Relaxed structures: In0.5625Al0.4375As/In0.5Ga0.5As on InP(001)

Each layer is strained to the substrate's lattice, and an alloy is one quasirandom cell.

A superlattice of the two layers (Al11As48Ga12In25), relaxed in r2SCAN:
96
Lattice="8.3226 0 0 0 8.3226 0 0 0 35.2645" pbc="T T T"
Al 4.199 4.192 0.798
In 8.286 4.194 0.753
In 4.198 8.284 0.814
In 8.279 8.279 0.809
As 2.168 4.279 2.183
As 6.156 4.163 2.301
As 2.075 8.216 2.344
As 6.241 0.002 2.462
In 2.091 2.138 3.719
Al 6.23 2.134 3.73
Al 2.092 6.191 3.715
Al 6.23 6.193 3.722
As -0.001 6.126 5.063
As 4.161 6.136 5.081
As 4.27 2.181 5.194
As 8.214 2.187 5.176
Al 4.192 4.194 6.595
Al 8.291 4.193 6.592
In 4.195 8.286 6.594
In 8.283 8.284 6.596
As 2.082 4.167 7.896
As 6.24 4.278 8.01
As 2.087 0.005 8.106
As 6.229 8.22 8.22
In 2.103 2.15 9.58
In 6.227 2.145 9.579
In 2.1 6.185 9.581
Al 6.228 6.188 9.579
As 8.215 6.21 11.003
As 0.003 2.098 11.121
As 4.276 6.123 11.079
As 4.165 2.193 11.196
Al 4.195 4.194 12.609
In 4.198 8.286 12.597
In 8.284 8.279 12.607
In 8.285 4.193 12.657
As 2.199 4.274 14.039
As 2.082 8.215 14.134
As 6.237 0.002 14.25
As 6.116 4.164 14.155
In 2.12 2.112 15.544
Al 2.118 6.213 15.536
Al 6.21 6.216 15.544
Al 6.207 2.112 15.551
As 0.001 6.141 16.837
As 8.217 2.183 16.949
As 4.165 6.245 16.951
As 4.272 2.072 17.063
Ga 8.289 4.2 18.349
Ga 4.19 4.193 18.362
Ga 4.198 8.283 18.387
In 8.291 8.288 18.371
As 2.077 4.165 19.661
As 2.188 0.003 19.777
As 6.239 4.26 19.772
As 6.138 8.217 19.889
In 2.124 2.124 21.299
In 6.208 2.115 21.306
In 2.115 6.205 21.297
Ga 6.202 6.199 21.293
As 8.212 6.238 22.697
As 0.007 2.074 22.818
As 4.268 6.136 22.817
As 4.164 2.19 22.938
Ga 4.202 4.202 24.34
In 8.288 4.196 24.328
In 4.197 8.289 24.34
In 8.278 8.279 24.335
As 2.185 4.269 25.746
As 6.141 4.165 25.86
As 2.076 8.214 25.861
As 6.239 0.006 25.976
In 2.111 2.115 27.261
Ga 6.203 2.12 27.284
Ga 2.116 6.204 27.253
Ga 6.211 6.212 27.269
As 0.003 6.139 28.575
As 8.217 2.188 28.681
As 4.164 6.236 28.677
As 4.26 2.08 28.784
Ga 4.189 4.192 30.093
Ga 8.285 4.2 30.082
Ga 4.199 8.285 30.096
In 8.29 8.29 30.094
As 2.077 4.164 31.392
As 2.192 0.003 31.49
As 6.236 4.262 31.503
As 6.133 8.218 31.603
In 2.127 2.115 33.023
In 6.202 2.108 33.028
In 2.119 6.213 33.02
Ga 6.198 6.209 33.016
As 8.213 6.253 34.413
As 0.004 2.06 34.532
As 4.269 6.133 34.549
As 4.164 2.182 34.668
